Relaxed surfaces of Ta2O5 (P6/mmm)

Miller indices refer to the conventional cell with roughly a = 6.5 Å, c = 3.9 Å. A slab's termination, or an adsorbate's site, needn't be the most stable one. Unless it was free, the lattice is the bulk crystal's, which may come from another functional.

A (11-21) slab (25 O and 10 Ta atoms), relaxed in r2SCAN with the first 11 atoms held:
35
Lattice="7.6302 0 0 -0.8653 7.581 0 0 0 27.4311" pbc="T T F"
O 2.95 0.455 12.462
O 5.349 1.719 12.462
O 0.118 2.982 12.462
O 1.101 5.509 12.462
Ta 3.933 1.557 13.716
O 2.517 2.821 13.716
Ta 1.101 4.084 13.716
O 3.933 0.132 14.969
O 4.916 2.659 14.969
O -0.315 3.923 14.969
O 2.084 5.186 14.969
O 4.617 0.666 7.61
O 0.139 4.663 7.61
O 4.996 5.599 8.381
Ta 6.652 4.791 8.912
Ta 4.005 7.152 8.912
O 6.511 3.11 9.867
O 2.352 6.822 9.867
O 5.899 0.452 10.183
O -0.22 5.912 10.183
O 0.714 0.8 11.086
Ta 6.79 1.872 11.22
Ta 1.09 6.958 11.22
Ta 5.875 3.77 16.211
Ta 3.079 6.264 16.211
O 4.321 4.842 16.344
O 6.765 5.189 17.249
O 4.388 7.31 17.249
O 6.154 2.531 17.564
O 1.817 6.401 17.564
Ta 6.013 0.851 18.519
Ta 0.164 6.07 18.519
O 0.039 0.043 19.05
O 4.896 0.979 19.821
O 0.418 4.976 19.821

A (0001) slab (20 O and 8 Ta atoms), relaxed in r2SCAN:
28
Lattice="6.5738 0 0 -3.2869 5.6931 0 0 0 30.3944" pbc="T T F"
O 3.287 1.898 7.228
Ta 3.287 1.898 8.947
O -1.582 2.882 9.125
O 1.582 2.882 9.125
O 0 5.622 9.125
Ta 0 3.795 9.558
O 3.287 1.898 11.195
O 0 3.795 11.34
Ta 3.287 1.898 13.018
O -1.639 2.849 13.226
O 1.639 2.849 13.226
O 0 5.688 13.226
Ta 0 3.795 13.442
O 3.287 1.898 15.131
O 0 3.795 15.263
Ta 3.287 1.898 16.952
O 3.287 0.005 17.168
O 1.648 2.844 17.168
O 4.926 2.844 17.168
Ta 0 3.795 17.377
O 3.287 1.898 19.055
O 0 3.795 19.199
Ta 3.287 1.898 20.837
O 3.287 0.071 21.27
O 1.705 2.811 21.27
O 4.869 2.811 21.27
Ta 0 3.795 21.447
O 0 3.795 23.167

A (11-21) slab (25 O and 10 Ta atoms), relaxed in r2SCAN with the first 14 atoms held:
35
Lattice="7.6302 0 0 -0.8653 7.581 0 0 0 26.178" pbc="T T F"
O 5.782 0.779 11.209
O 6.765 3.306 11.209
O 0.118 5.833 11.209
O 2.517 7.096 11.209
O 0.551 0.617 12.462
Ta 6.765 1.881 12.462
Ta 1.101 6.934 12.462
O 2.95 0.455 13.716
O 5.349 1.719 13.716
O 0.118 2.982 13.716
O 1.101 5.509 13.716
Ta 3.933 1.557 14.969
O 2.517 2.821 14.969
Ta 1.101 4.084 14.969
O 3.197 3.582 6.898
Ta 4.588 2.858 7.972
Ta 2.319 4.882 7.972
O 6.034 3.882 8.341
O 3.173 6.436 8.341
O 4.567 1.25 8.896
O 0.724 4.68 8.896
Ta 6.789 4.742 10.011
O 5.311 5.952 10.02
Ta 3.942 7.283 10.011
O 4.862 2.779 16.158
O 2.21 5.145 16.158
O 4.082 0.192 16.265
O -0.272 4.077 16.265
Ta 5.864 3.78 17.41
Ta 3.091 6.255 17.41
O 4.723 5.292 17.64
O 5.782 2.268 18.567
O 1.598 6.002 18.567
O 6.622 3.372 19.109
O 2.599 6.962 19.109

A (10-10) slab (30 O and 12 Ta atoms), relaxed in r2SCAN with the first 16 atoms held:
42
Lattice="6.5738 0 0 0 7.7472 0 0 0 31.9793" pbc="T T F"
O 0 0 13.143
O 0 3.874 13.143
Ta 0 0 15.041
O 0 1.937 15.041
Ta 0 3.874 15.041
O 0 5.81 15.041
O 1.643 0 15.99
O 4.93 0 15.99
O 1.643 3.874 15.99
O 4.93 3.874 15.99
Ta 3.287 0 16.938
O 3.287 1.937 16.938
Ta 3.287 3.874 16.938
O 3.287 5.81 16.938
O 3.287 0 18.836
O 3.287 3.874 18.836
O 3.287 0 7.367
Ta 3.287 0 9.077
O 3.287 2.123 9.051
O 3.287 5.624 9.051
Ta 3.287 3.874 9.707
O 1.571 0 10.069
O 5.003 0 10.069
O 1.855 3.874 10.843
O 4.719 3.874 10.843
Ta 0 0 11.112
O 0 1.958 11.112
O 0 5.789 11.112
Ta 0 3.874 11.342
Ta 3.287 0 20.637
O 3.287 1.915 20.867
Ta 3.287 3.874 20.867
O 3.287 5.832 20.867
O 1.432 0 21.137
O 5.142 0 21.137
O 1.716 3.874 21.91
O 4.858 3.874 21.91
Ta 0 0 22.272
O 0 1.751 22.929
Ta 0 3.874 22.902
O 0 5.997 22.929
O 0 3.874 24.613

A (30-31) slab (60 O and 24 Ta atoms), relaxed in r2SCAN with the first 34 atoms held:
84
Lattice="13.1476 0 0 3.2869 12.9404 0 0 0 25.1251" pbc="T T F"
Ta 3.287 2.644 10.858
Ta 9.861 2.644 10.858
O 3.287 6.957 10.858
O 9.861 6.957 10.858
Ta 3.287 11.271 10.858
Ta 9.861 11.271 10.858
O 6.574 0.07 11.71
O 13.148 0.07 11.71
O 1.643 2.226 11.71
O 4.93 2.226 11.71
O 8.217 2.226 11.71
O 11.504 2.226 11.71
O 3.287 4.383 11.71
O 9.861 4.383 11.71
Ta 6.574 1.809 12.563
Ta 13.148 1.809 12.563
Ta 3.287 6.122 12.563
Ta 9.861 6.122 12.563
O 3.287 10.436 12.563
O 9.861 10.436 12.563
O 6.574 3.548 13.415
O 13.148 3.548 13.415
O 1.643 5.705 13.415
O 4.93 5.705 13.415
O 8.217 5.705 13.415
O 11.504 5.705 13.415
O 3.287 7.862 13.415
O 9.861 7.862 13.415
O 6.574 0.974 14.267
O 13.148 0.974 14.267
Ta 6.574 5.287 14.267
Ta 13.148 5.287 14.267
Ta 3.287 9.601 14.267
Ta 9.861 9.601 14.267
O 6.59 12.861 7.642
O 8.41 7.852 7.71
O 13.149 12.774 7.894
O 13.048 9.849 8.003
O 14.779 7.372 8.315
O 11.286 7.367 8.44
O 4.956 7.572 8.441
O 6.549 10.12 8.391
Ta 6.758 8.369 8.519
Ta 13.026 8.123 8.732
Ta 13.132 11.494 9.03
O 9.856 2.809 9.138
O 3.29 3.27 9.23
Ta 3.25 7.774 9.238
Ta 6.574 12.168 9.217
Ta 9.616 7.894 9.278
O 10.105 9.558 9.736
O 3.122 9.478 9.77
O 4.801 11.508 9.887
O 8.33 11.505 9.907
O 7.614 8.137 10.099
O 14.736 11.616 10.051
O 11.573 11.69 10.089
O 3.274 0.659 10.36
O 13.136 8.436 10.431
O 13.159 12.436 14.694
O 6.587 7.272 14.765
O 14.722 9.181 15.036
O 5.534 12.735 15.026
O 11.559 9.256 15.074
O 4.818 9.367 15.218
O 8.347 9.364 15.238
O 3.042 11.314 15.389
O 10.026 11.394 15.355
Ta 0.245 0.037 15.847
Ta 6.611 0.157 15.887
O 6.571 4.661 15.895
Ta 6.574 8.704 15.908
O 13.152 5.122 15.987
Ta 13.163 9.378 16.095
Ta 13.269 12.748 16.393
Ta 6.39 12.503 16.606
O 4.905 0.36 16.684
O 11.722 0.564 16.685
O 6.599 10.752 16.734
O 8.229 0.559 16.811
O 13.247 11.023 17.122
O 13.146 8.098 17.231
O 1.451 0.079 17.415
O 6.558 8.01 17.483
